Relaxed structures from a DFT study of C on Si's site near the interface of SiO2 on the polar faces of 4H-SiC

They can include metastable forms and reference structures, such as a clean host or a free molecule. Learned potentials proposed many of the starting structures, and made any amorphous part.

A periodic cell (C92H8O63Si119, charge -1, net moment 1 μB), relaxed in r2SCAN:
282
Lattice="11.0972 0 0 -0.4268 11.089 0 -0.8096 0.6209 25.9901" pbc="T T T"
C 4.072 4.67 0.499
C 4.925 1.63 0.64
C 3.21 7.617 0.624
C 7.962 0.999 0.72
C 0.907 5.325 0.723
C 6.365 6.904 0.651
C 8.236 8.809 0.663
C 10.813 0.091 0.76
C 1.871 2.391 0.752
C 9.979 3.092 0.781
C 7.019 3.873 0.766
C 8.992 6.248 0.793
C 0.196 8.296 0.791
C 5.305 9.808 0.776
C 2.314 10.559 0.751
C 7.859 7.299 0.962
Si 3.627 2.91 1.227
Si 2.733 5.865 1.169
Si 6.598 2.153 1.335
Si 5.79 5.174 1.287
Si 4.958 8.065 1.325
Si 1.911 8.811 1.338
Si 7.049 10.236 1.264
Si 1.442 0.653 1.371
Si 0.581 3.592 1.377
Si 8.686 4.397 1.384
Si 10.776 6.628 1.423
Si 9.94 9.442 1.371
Si 4.035 11.034 1.355
Si 9.615 1.373 1.488
C 2.749 5.843 3.121
C 6.596 2.145 3.224
C 3.621 2.9 3.154
C 5.741 5.12 3.187
C 4.897 8.065 3.21
C 1.911 8.801 3.225
C 7.04 10.293 3.184
C 4.037 11.031 3.233
C 1.466 0.665 3.251
C 9.598 1.387 3.323
C 0.614 3.611 3.257
C 8.729 4.367 3.256
C -0.234 6.577 3.279
C 9.996 9.509 3.254
C 7.884 7.319 3.372
Si 6.18 0.416 3.846
Si 3.186 1.176 3.843
Si 5.318 3.394 3.825
Si 2.338 4.127 3.81
Si 4.458 6.342 3.812
Si 1.486 7.068 3.836
Si 6.628 8.536 3.837
Si 0.207 1.896 3.909
Si 8.299 2.641 3.876
Si 10.435 4.853 3.881
Si 7.45 5.635 3.86
Si 9.547 7.793 3.899
Si 3.619 9.295 3.851
Si 0.613 10.018 3.866
Si 8.726 10.739 3.887
C 6.171 0.418 5.746
C 5.312 3.379 5.734
C 2.343 4.124 5.728
C 4.458 6.342 5.726
C 1.495 7.071 5.741
C 3.184 1.172 5.752
C 0.201 1.896 5.789
C 8.299 2.629 5.764
C 10.441 4.851 5.769
C 7.438 5.575 5.769
C 9.607 7.813 5.796
C 6.578 8.577 5.757
C 3.607 9.302 5.753
C 0.624 10.03 5.768
C 8.725 10.751 5.777
Si 7.867 7.326 6.337
Si 1.482 0.667 6.393
Si 9.578 1.391 6.377
Si 6.587 2.138 6.366
Si 3.614 2.892 6.374
Si 0.637 3.63 6.373
Si 8.723 4.359 6.374
Si 5.734 5.107 6.36
Si 2.766 5.845 6.372
Si -0.213 6.582 6.374
Si 4.888 8.07 6.37
Si 1.908 8.796 6.378
Si 10.016 9.528 6.4
Si 7.012 10.274 6.394
Si 4.039 11.023 6.378
C 7.864 7.333 8.238
C 1.48 0.671 8.291
C 9.579 1.393 8.259
C 6.583 2.129 8.258
C 3.615 2.886 8.283
C 0.646 3.628 8.259
C 8.735 4.356 8.259
C 5.724 5.111 8.251
C 2.759 5.841 8.28
C -0.209 6.579 8.257
C 4.884 8.063 8.273
C 1.907 8.797 8.278
C 10.014 9.541 8.291
C 7.017 10.285 8.293
C 4.036 11.021 8.284
Si 6.994 3.86 8.837
Si 9.162 6.117 8.828
Si 7.876 0.92 8.914
Si 4.885 1.653 8.932
Si 1.912 2.401 8.92
Si 10.041 3.108 8.852
Si 4.034 4.61 8.917
Si 1.054 5.346 8.911
Si 6.167 6.833 8.887
Si 3.189 7.565 8.916
Si 0.198 8.301 8.901
Si 8.297 9.045 8.902
Si 5.311 9.784 8.918
Si 2.333 10.523 8.911
Si -0.663 11.268 8.909
C 10.053 3.096 10.719
C 6.986 3.85 10.695
C 9.162 6.121 10.684
C 7.88 0.925 10.832
C 1.909 2.409 10.834
C 4.037 4.61 10.831
C 1.053 5.343 10.828
C 6.167 6.831 10.793
C 3.192 7.568 10.829
C 0.195 8.297 10.799
C 8.297 9.047 10.805
C 5.31 9.785 10.831
C 2.328 10.525 10.807
C -0.666 11.277 10.807
C 4.881 1.651 10.87
Si 8.733 4.356 11.109
Si 1.473 0.676 11.414
Si 5.771 5.094 11.394
Si -0.257 6.562 11.403
Si 7.882 7.301 11.395
Si 1.897 8.8 11.424
Si 10.014 9.544 11.402
Si 7.021 10.281 11.444
Si 9.588 1.427 11.457
Si 6.607 2.165 11.454
Si 3.602 2.902 11.501
Si 0.606 3.622 11.46
Si 2.764 5.844 11.46
Si 4.902 8.061 11.466
Si 4.023 10.999 11.48
C 8.739 4.339 12.836
C 1.478 0.678 13.276
C 5.815 5.081 13.281
C -0.285 6.535 13.311
C 7.901 7.272 13.298
C 1.879 8.798 13.304
C 10.017 9.56 13.278
C 7.021 10.28 13.339
C 9.585 1.453 13.443
C 6.62 2.177 13.394
C 0.566 3.626 13.421
C 2.783 5.86 13.372
C 4.919 8.056 13.417
C 4.02 10.981 13.409
C 3.583 2.921 13.472
Si 7.636 5.439 13.81
Si 8.356 2.88 13.893
Si 10.195 4.794 13.863
Si 4.554 6.299 13.933
Si 1.421 7.074 13.907
Si 9.596 7.816 13.86
Si 0.618 10.046 13.896
Si 8.729 10.779 13.941
Si 6.169 0.428 13.972
Si 3.164 1.147 13.971
Si 0.226 1.875 14.003
Si 5.348 3.413 13.971
Si 6.662 8.528 13.974
Si 3.557 9.217 14.04
Si 2.248 4.195 14.051
C 8.719 4.407 15.162
H 1.262 7.149 15.355
O 9.538 7.949 15.495
O 0.672 10.213 15.547
O 6.056 0.432 15.591
O 2.96 1.028 15.606
O 5.508 3.623 15.608
O 4.789 6.164 15.567
O 6.987 8.567 15.612
O 8.734 10.523 15.578
O 0.431 1.661 15.668
O 1.996 4.479 15.673
O 3.328 8.944 15.663
Si 8.486 9.012 16.143
Si 1.534 0.546 16.233
H 8.699 4.448 16.248
Si 5.185 4.913 16.531
H 10.391 1.744 17.094
Si 2.399 5.131 17.108
O 2.443 6.748 17.11
Si 3.081 8.245 17.12
Si 6.217 0.748 17.151
O 7.441 1.786 17.324
O 3.881 4.569 17.424
O 6.276 5.282 17.662
O 8.754 8.962 17.713
O 4.878 1.454 17.75
O 4.544 8.176 17.794
O 1.228 11.505 17.835
O 6.077 10.407 17.875
O 10.008 1.526 17.956
O 2.093 9.105 18.076
O 1.497 4.578 18.334
Si 8.601 2.152 18.391
O 8.721 3.775 18.52
Si 5.577 9.066 18.645
O 8.948 6.482 18.703
Si 8.392 7.989 18.948
Si 1.479 10.326 18.949
O 6.779 8.067 19.055
Si 4.553 2.213 19.151
O 2.991 2.6 19.285
Si 5.883 5.037 19.258
O 5.489 3.481 19.415
Si 8.703 5.076 19.489
Si 1.88 3.703 19.661
H 4.832 5.932 19.732
O 0.063 10.017 19.652
O 8.154 1.453 19.782
O 4.846 9.552 19.988
O 7.227 5.229 20.14
O 0.525 2.995 20.199
O 2.504 10.671 20.177
O 4.97 1.16 20.294
O 9.052 8.586 20.281
O 9.802 4.866 20.644
Si 4.058 10.764 20.684
Si -1.003 9.692 20.826
O 2.434 4.655 20.878
Si 8.663 1.165 21.286
Si -0.516 3.602 21.302
O 9.251 10.987 21.306
O 9.521 2.474 21.729
O 1.053 6.704 21.746
O -0.222 9.03 22.078
O 7.344 0.931 22.211
Si 1.653 5.256 22.178
O 4.52 10.669 22.231
O 0.415 4.22 22.495
Si 0.199 7.637 22.765
Si 5.621 11.523 23.085
O 9.968 6.793 23.187
O 2.535 5.522 23.503
O 5.215 1.58 23.827
O 1.152 7.911 24.048
O 8.818 4.469 24.086
O 6.673 8.251 24.126
O 4.082 3.701 24.223
O 9.773 2.049 24.328
O 5.09 5.98 24.274
O 3.944 8.165 24.254
O 2.383 10.107 24.329
O 8.693 10.39 24.316
O 6.16 10.652 24.315
O -0.011 11.239 24.334
O 2.618 1.571 24.354
Si 9.564 5.895 24.471
Si 3.684 5.188 24.607
Si 4.064 2.204 24.752
Si 5.361 7.51 24.766
Si 2.458 8.552 24.769
Si 7.315 9.628 24.795
Si 1.493 11.31 24.903
Si 9.618 11.63 24.89
Si 8.789 3.137 25.047
O 7.448 2.131 25.313
O -0.115 5.675 25.278
O 8.532 6.799 25.323
H 0.981 3.023 25.646
H 6.25 4.498 25.662
H -0.648 8.867 25.687
H 4.473 10.432 25.674

A periodic cell (C92H8O63Si119, charge +1, net moment 1 μB), relaxed in r2SCAN:
282
Lattice="11.0972 0 0 -0.4268 11.089 0 -0.8096 0.6209 25.9901" pbc="T T T"
C 4.097 4.658 0.52
C 4.924 1.629 0.648
C 3.188 7.614 0.633
C 7.964 1.015 0.717
C 0.991 5.276 0.707
C 9.334 5.911 0.721
C 10.826 0.06 0.779
C 1.889 2.367 0.75
C 10.023 3.006 0.767
C 7.035 3.872 0.77
C 6.356 6.949 0.812
C 0.187 8.277 0.79
C 8.183 8.816 0.814
C 5.286 9.821 0.783
C 2.313 10.552 0.752
Si 3.632 2.899 1.242
Si 2.767 5.847 1.176
Si 6.585 2.157 1.346
Si 5.788 5.146 1.324
Si 1.899 8.818 1.344
Si 6.997 10.317 1.288
Si 1.45 0.642 1.382
Si 0.607 3.558 1.375
Si 8.736 4.263 1.374
Si -0.194 6.587 1.426
Si 4.87 8.11 1.358
Si 9.957 9.442 1.406
Si 4.015 11.049 1.368
Si 9.632 1.335 1.494
C 7.589 7.578 1.489
C 7.826 7.354 3.001
C 2.736 5.843 3.12
C 6.585 2.151 3.227
C 3.611 2.898 3.161
C 0.61 3.606 3.248
C 8.729 4.359 3.234
C 5.712 5.108 3.194
C 4.858 8.078 3.22
C 1.892 8.805 3.226
C 7.019 10.322 3.187
C 4.022 11.037 3.241
C 1.459 0.666 3.256
C 9.591 1.388 3.322
C -0.239 6.57 3.266
C 9.993 9.526 3.262
Si 5.299 3.383 3.844
Si 2.33 4.124 3.821
Si 7.421 5.609 3.786
Si 4.431 6.34 3.827
Si 9.554 7.812 3.828
Si 6.555 8.599 3.822
Si 6.153 0.439 3.867
Si 3.172 1.181 3.861
Si 0.201 1.895 3.918
Si 8.287 2.635 3.886
Si 10.436 4.841 3.877
Si 1.483 7.075 3.851
Si 3.585 9.314 3.874
Si 0.612 10.028 3.884
Si 8.716 10.758 3.901
C 5.305 3.383 5.736
C 2.333 4.126 5.727
C 7.437 5.618 5.69
C 4.44 6.346 5.719
C 1.479 7.076 5.738
C 9.555 7.803 5.72
C 6.585 8.563 5.71
C 6.159 0.42 5.75
C 3.174 1.175 5.757
C 0.191 1.898 5.787
C 8.287 2.637 5.759
C 10.435 4.849 5.75
C 3.596 9.306 5.758
C 0.611 10.03 5.769
C 8.713 10.76 5.771
Si 5.724 5.118 6.345
Si 1.471 0.67 6.407
Si 9.57 1.401 6.386
Si 6.577 2.142 6.38
Si 3.604 2.895 6.389
Si 0.63 3.63 6.379
Si 8.718 4.371 6.354
Si 2.749 5.845 6.382
Si -0.234 6.58 6.355
Si 7.854 7.329 6.352
Si 4.872 8.067 6.368
Si 1.895 8.799 6.394
Si 9.996 9.53 6.386
Si 7.007 10.282 6.393
Si 4.026 11.03 6.396
C 8.72 4.366 8.23
C 5.724 5.117 8.227
C -0.225 6.588 8.23
C 7.854 7.336 8.223
C 1.471 0.674 8.289
C 9.568 1.395 8.252
C 6.574 2.131 8.256
C 3.606 2.89 8.281
C 0.635 3.633 8.252
C 2.751 5.846 8.273
C 4.881 8.068 8.257
C 1.899 8.8 8.277
C 10.001 9.534 8.268
C 7.005 10.281 8.278
C 4.027 11.025 8.286
Si 10.029 3.112 8.848
Si 6.986 3.863 8.835
Si 9.153 6.118 8.823
Si 7.866 0.921 8.917
Si 4.875 1.656 8.944
Si 1.901 2.406 8.928
Si 4.028 4.613 8.915
Si 1.043 5.352 8.909
Si 6.158 6.835 8.887
Si 3.181 7.57 8.918
Si 0.189 8.304 8.901
Si 8.289 9.048 8.902
Si 5.301 9.788 8.925
Si 2.323 10.527 8.921
Si -0.673 11.268 8.908
C 10.043 3.1 10.708
C 6.979 3.853 10.685
C 9.155 6.123 10.671
C 7.872 0.925 10.824
C 1.901 2.414 10.83
C 4.033 4.614 10.82
C 1.045 5.348 10.817
C 6.16 6.833 10.782
C 3.188 7.572 10.821
C 0.187 8.299 10.789
C 8.29 9.048 10.795
C 5.304 9.787 10.826
C 2.321 10.528 10.806
C -0.675 11.277 10.797
C 4.874 1.654 10.868
Si 8.726 4.359 11.109
Si 1.466 0.679 11.417
Si 5.766 5.096 11.395
Si -0.264 6.565 11.403
Si 7.876 7.302 11.394
Si 1.891 8.803 11.427
Si 10.008 9.546 11.403
Si 7.015 10.282 11.448
Si 9.581 1.429 11.458
Si 6.6 2.168 11.456
Si 3.595 2.906 11.505
Si 0.597 3.626 11.463
Si 2.759 5.847 11.46
Si 4.896 8.063 11.47
Si 4.017 11.001 11.487
C 8.734 4.342 12.832
C 1.472 0.68 13.273
C 5.811 5.082 13.274
C -0.29 6.537 13.303
C 7.896 7.274 13.289
C 1.874 8.798 13.301
C 10.013 9.562 13.272
C 7.017 10.282 13.335
C 9.58 1.455 13.437
C 6.616 2.179 13.386
C 0.56 3.629 13.417
C 2.778 5.861 13.366
C 4.915 8.056 13.412
C 4.017 10.983 13.409
C 3.579 2.924 13.466
Si 7.631 5.441 13.808
Si 8.351 2.882 13.891
Si 10.19 4.796 13.862
Si 4.551 6.3 13.933
Si 1.416 7.075 13.907
Si 9.592 7.818 13.857
Si 0.615 10.048 13.898
Si 8.725 10.78 13.941
Si 6.167 0.432 13.975
Si 3.16 1.151 13.971
Si 0.221 1.876 14.007
Si 5.344 3.414 13.97
Si 6.659 8.529 13.975
Si 3.553 9.217 14.044
Si 2.243 4.197 14.054
C 8.713 4.41 15.158
H 1.255 7.146 15.354
O 9.537 7.949 15.487
O 0.673 10.216 15.544
O 6.064 0.448 15.592
O 2.957 1.035 15.603
O 5.51 3.621 15.602
O 4.793 6.162 15.563
O 6.988 8.566 15.607
O 8.732 10.523 15.574
O 0.425 1.66 15.668
O 1.995 4.479 15.673
O 3.33 8.94 15.663
Si 8.487 9.01 16.144
Si 1.534 0.549 16.235
H 8.693 4.449 16.244
Si 5.19 4.911 16.531
H 10.396 1.728 17.133
Si 2.404 5.129 17.111
O 2.444 6.745 17.107
Si 3.084 8.241 17.124
Si 6.229 0.736 17.16
O 7.447 1.78 17.351
O 3.886 4.565 17.422
O 6.286 5.275 17.659
O 8.766 8.954 17.711
O 4.888 1.419 17.779
O 4.547 8.171 17.799
O 1.237 11.507 17.837
O 6.103 10.386 17.858
O 10.012 1.501 17.992
O 2.097 9.103 18.079
O 1.513 4.574 18.346
Si 8.607 2.14 18.418
O 8.741 3.761 18.546
Si 5.596 9.055 18.638
O 8.972 6.476 18.72
Si 8.407 7.983 18.948
Si 1.497 10.33 18.95
O 6.794 8.052 19.054
Si 4.571 2.201 19.168
O 3.007 2.586 19.297
Si 5.894 5.031 19.255
O 5.505 3.473 19.414
Si 8.714 5.072 19.501
Si 1.901 3.692 19.664
H 4.84 5.923 19.73
O 0.082 10.036 19.668
O 8.159 1.445 19.818
O 4.884 9.558 19.987
O 7.236 5.227 20.145
O 0.544 2.996 20.218
O 2.53 10.662 20.18
O 4.984 1.168 20.337
O 9.065 8.594 20.282
O 9.806 4.867 20.674
Si 4.083 10.758 20.684
Si -0.989 9.697 20.824
O 2.464 4.634 20.894
Si 8.684 1.16 21.312
Si -0.501 3.602 21.31
O 9.268 10.978 21.356
O 9.543 2.471 21.757
O 1.097 6.697 21.757
O -0.203 9.027 22.082
Si 1.686 5.241 22.181
O 4.552 10.634 22.241
O 7.382 0.912 22.277
O 0.429 4.23 22.516
Si 0.236 7.64 22.747
Si 5.643 11.482 23.101
O 9.998 6.794 23.189
O 2.578 5.514 23.516
O 5.222 1.515 23.877
O 1.186 7.907 24.046
O 8.873 4.415 24.077
O 4.146 3.696 24.244
O 9.755 1.965 24.322
O 6.744 8.177 24.264
O 2.416 10.112 24.342
O -0.005 11.186 24.348
O 2.611 1.583 24.366
Si 9.637 5.83 24.415
O 5.121 5.992 24.422
O 4.003 8.189 24.361
O 6.17 10.596 24.354
O 8.703 10.29 24.472
Si 3.705 5.172 24.63
Si 4.072 2.192 24.752
Si 2.475 8.557 24.774
Si 5.395 7.518 24.883
Si 7.295 9.586 24.895
Si 1.502 11.306 24.896
Si 9.634 11.575 24.918
Si 8.807 3.08 25.032
O 7.433 2.124 25.321
O -0.071 5.666 25.274
O 8.57 6.681 25.349
H 1.001 2.999 25.645
H 6.247 4.482 25.668
H -0.648 8.86 25.685
H 4.441 10.453 25.682

A periodic cell (C92H8O63Si119, charge +2), relaxed in r2SCAN:
282
Lattice="11.0972 0 0 -0.4268 11.089 0 -0.8096 0.6209 25.9901" pbc="T T T"
C 4.085 4.657 0.52
C 4.924 1.634 0.646
C 3.183 7.615 0.624
C 7.962 1.014 0.709
C 1.892 2.36 0.747
C 10.028 2.981 0.747
C 0.962 5.239 0.663
C 9.485 5.804 0.659
C 2.317 10.555 0.748
C 10.829 0.053 0.775
C 7.038 3.881 0.761
C 6.359 6.957 0.82
C 0.193 8.292 0.78
C 8.175 8.812 0.823
C 5.283 9.823 0.777
Si 3.63 2.896 1.248
Si 2.771 5.858 1.187
Si 6.58 2.158 1.347
Si 5.781 5.151 1.332
Si 1.908 8.831 1.346
Si 6.984 10.329 1.292
Si 1.453 0.637 1.385
Si 0.602 3.53 1.376
Si 8.743 4.211 1.382
Si -0.162 6.63 1.445
Si 4.857 8.121 1.362
Si 9.952 9.448 1.416
Si 4.015 11.056 1.371
Si 9.63 1.316 1.493
C 7.539 7.627 1.515
C 7.828 7.351 2.982
C 2.73 5.845 3.117
C 6.585 2.153 3.223
C 3.609 2.898 3.161
C 0.608 3.607 3.24
C 8.731 4.359 3.227
C 5.707 5.107 3.193
C 4.855 8.079 3.217
C 1.891 8.808 3.224
C 7.018 10.324 3.185
C 4.022 11.039 3.24
C 1.459 0.667 3.254
C 9.589 1.388 3.317
C -0.238 6.572 3.263
C 9.993 9.529 3.263
Si 2.329 4.122 3.825
Si 7.414 5.605 3.787
Si 4.429 6.341 3.832
Si 9.553 7.822 3.835
Si 6.542 8.611 3.832
Si 6.149 0.443 3.874
Si 3.171 1.181 3.867
Si 0.2 1.893 3.922
Si 8.285 2.631 3.892
Si 5.295 3.381 3.85
Si 10.437 4.838 3.88
Si 1.487 7.081 3.862
Si 3.582 9.319 3.881
Si 0.613 10.032 3.892
Si 8.715 10.76 3.908
C 5.303 3.383 5.735
C 2.331 4.128 5.724
C 10.434 4.851 5.745
C 7.436 5.619 5.683
C 4.437 6.346 5.717
C 1.477 7.078 5.738
C 9.553 7.804 5.717
C 6.584 8.564 5.709
C 6.158 0.422 5.75
C 3.172 1.176 5.757
C 0.19 1.9 5.785
C 8.285 2.639 5.757
C 3.594 9.308 5.758
C 0.61 10.031 5.77
C 8.711 10.762 5.771
Si 5.722 5.118 6.349
Si 1.47 0.673 6.413
Si 9.569 1.404 6.393
Si 6.576 2.144 6.387
Si 3.602 2.896 6.394
Si 0.629 3.631 6.384
Si 8.717 4.372 6.358
Si 2.746 5.845 6.388
Si -0.236 6.581 6.361
Si 7.853 7.329 6.356
Si 4.868 8.067 6.374
Si 1.894 8.802 6.402
Si 9.995 9.533 6.393
Si 7.006 10.286 6.4
Si 4.024 11.032 6.404
C 8.718 4.368 8.227
C 5.722 5.119 8.226
C -0.227 6.59 8.229
C 7.852 7.337 8.222
C 1.468 0.676 8.29
C 9.566 1.397 8.253
C 6.572 2.132 8.256
C 3.604 2.892 8.281
C 0.633 3.635 8.251
C 2.749 5.848 8.273
C 4.879 8.07 8.257
C 1.897 8.802 8.278
C 9.999 9.536 8.268
C 7.003 10.282 8.279
C 4.025 11.027 8.286
Si 6.984 3.865 8.839
Si 9.151 6.12 8.827
Si 7.864 0.923 8.923
Si 4.873 1.658 8.949
Si 1.899 2.408 8.933
Si 10.028 3.114 8.853
Si 4.026 4.615 8.92
Si 1.041 5.354 8.914
Si 6.156 6.836 8.892
Si 3.179 7.571 8.924
Si 0.187 8.306 8.906
Si 8.287 9.05 8.907
Si 5.299 9.789 8.93
Si 2.321 10.529 8.926
Si -0.675 11.27 8.913
C 10.041 3.102 10.708
C 6.977 3.855 10.685
C 9.153 6.125 10.671
C 7.869 0.927 10.825
C 1.898 2.416 10.831
C 4.031 4.616 10.821
C 1.042 5.35 10.817
C 6.159 6.835 10.782
C 3.186 7.574 10.822
C 0.185 8.301 10.79
C 8.288 9.05 10.795
C 5.302 9.789 10.826
C 2.319 10.53 10.807
C -0.677 11.279 10.798
C 4.872 1.656 10.868
Si 8.723 4.361 11.113
Si 1.463 0.681 11.421
Si 5.764 5.098 11.399
Si -0.266 6.567 11.408
Si 7.874 7.304 11.398
Si 1.888 8.804 11.431
Si 10.006 9.548 11.407
Si 9.578 1.431 11.462
Si 6.598 2.17 11.46
Si 3.593 2.908 11.509
Si 0.594 3.628 11.467
Si 2.756 5.849 11.464
Si 4.894 8.065 11.475
Si 7.013 10.284 11.451
Si 4.014 11.003 11.491
C 8.732 4.345 12.834
C 1.47 0.683 13.274
C 5.808 5.085 13.276
C -0.292 6.539 13.305
C 7.894 7.276 13.291
C 1.872 8.8 13.302
C 10.01 9.564 13.273
C 7.015 10.284 13.336
C 9.578 1.458 13.436
C 6.613 2.181 13.387
C 0.558 3.631 13.418
C 2.776 5.863 13.367
C 4.913 8.058 13.413
C 4.015 10.984 13.409
C 3.577 2.926 13.466
Si 7.629 5.443 13.811
Si 8.348 2.884 13.893
Si 10.188 4.798 13.866
Si 4.548 6.302 13.937
Si 1.413 7.077 13.91
Si 9.59 7.82 13.86
Si 0.613 10.05 13.9
Si 8.723 10.783 13.943
Si 6.164 0.433 13.976
Si 3.158 1.153 13.972
Si 0.219 1.878 14.008
Si 5.342 3.416 13.972
Si 6.657 8.531 13.978
Si 3.551 9.219 14.046
Si 2.241 4.199 14.056
C 8.71 4.412 15.16
H 1.253 7.148 15.357
O 9.534 7.953 15.49
O 0.672 10.219 15.545
O 6.062 0.447 15.592
O 2.956 1.039 15.603
O 5.509 3.623 15.604
O 4.789 6.162 15.566
O 6.986 8.57 15.61
O 8.73 10.527 15.575
O 0.422 1.662 15.669
O 1.992 4.479 15.675
O 3.327 8.939 15.663
Si 8.485 9.015 16.146
Si 1.532 0.553 16.233
H 8.69 4.451 16.246
Si 5.187 4.911 16.534
H 10.394 1.718 17.141
Si 2.401 5.129 17.113
O 2.439 6.745 17.111
Si 3.081 8.241 17.124
Si 6.229 0.738 17.159
O 7.451 1.778 17.347
O 3.883 4.564 17.425
O 6.281 5.275 17.663
O 8.763 8.963 17.713
O 1.662 0.425 17.835
O 4.891 1.429 17.778
O 4.543 8.171 17.8
O 6.097 10.39 17.864
O 10.015 1.509 18.007
O 2.094 9.106 18.078
Si 8.604 2.144 18.416
O 1.511 4.573 18.352
O 8.736 3.766 18.549
Si 5.591 9.055 18.637
O 8.969 6.483 18.72
Si 8.402 7.989 18.946
Si 1.493 10.335 18.942
O 6.79 8.055 19.057
Si 4.573 2.204 19.167
O 3.004 2.578 19.299
Si 5.887 5.037 19.258
O 5.498 3.479 19.428
Si 8.705 5.079 19.496
Si 1.902 3.685 19.66
H 4.835 5.93 19.734
O 0.075 10.045 19.658
O 8.152 1.454 19.821
O 4.878 9.554 19.989
O 7.231 5.234 20.148
O 0.545 2.999 20.232
O 2.521 10.665 20.179
O 4.985 1.167 20.336
O 9.06 8.599 20.285
O 9.798 4.876 20.673
Si 4.075 10.758 20.673
Si -0.996 9.71 20.81
O 2.468 4.619 20.901
Si 8.681 1.168 21.309
Si -0.51 3.611 21.303
O 9.265 10.986 21.362
O 1.13 6.711 21.74
O 9.537 2.481 21.763
O -0.2 9.042 22.073
Si 1.692 5.245 22.169
O 4.537 10.637 22.237
O 7.382 0.914 22.287
O 0.408 4.266 22.522
Si 0.263 7.66 22.712
Si 5.636 11.473 23.087
O 10.026 6.788 23.15
O 2.573 5.512 23.519
O 5.228 1.496 23.899
O 8.898 4.373 24.039
O 1.193 7.916 24.033
O 4.158 3.696 24.245
O 9.76 1.935 24.311
Si 9.714 5.754 24.313
O 6.789 8.13 24.306
O 2.433 10.119 24.343
O 6.16 10.556 24.329
O 0.002 11.161 24.349
O 2.606 1.591 24.366
O 5.119 5.992 24.443
O 4.017 8.199 24.358
O 8.707 10.264 24.488
Si 3.7 5.168 24.626
Si 4.074 2.19 24.748
Si 2.484 8.562 24.759
Si 5.397 7.519 24.888
Si 7.291 9.578 24.895
Si 1.509 11.308 24.89
Si 9.642 11.55 24.914
Si 8.809 3.044 25.011
O 7.43 2.11 25.313
O -0.035 5.668 25.252
O 8.675 6.593 25.357
H 1.007 2.99 25.641
H 6.247 4.482 25.658
H -0.64 8.868 25.676
H 4.437 10.46 25.676
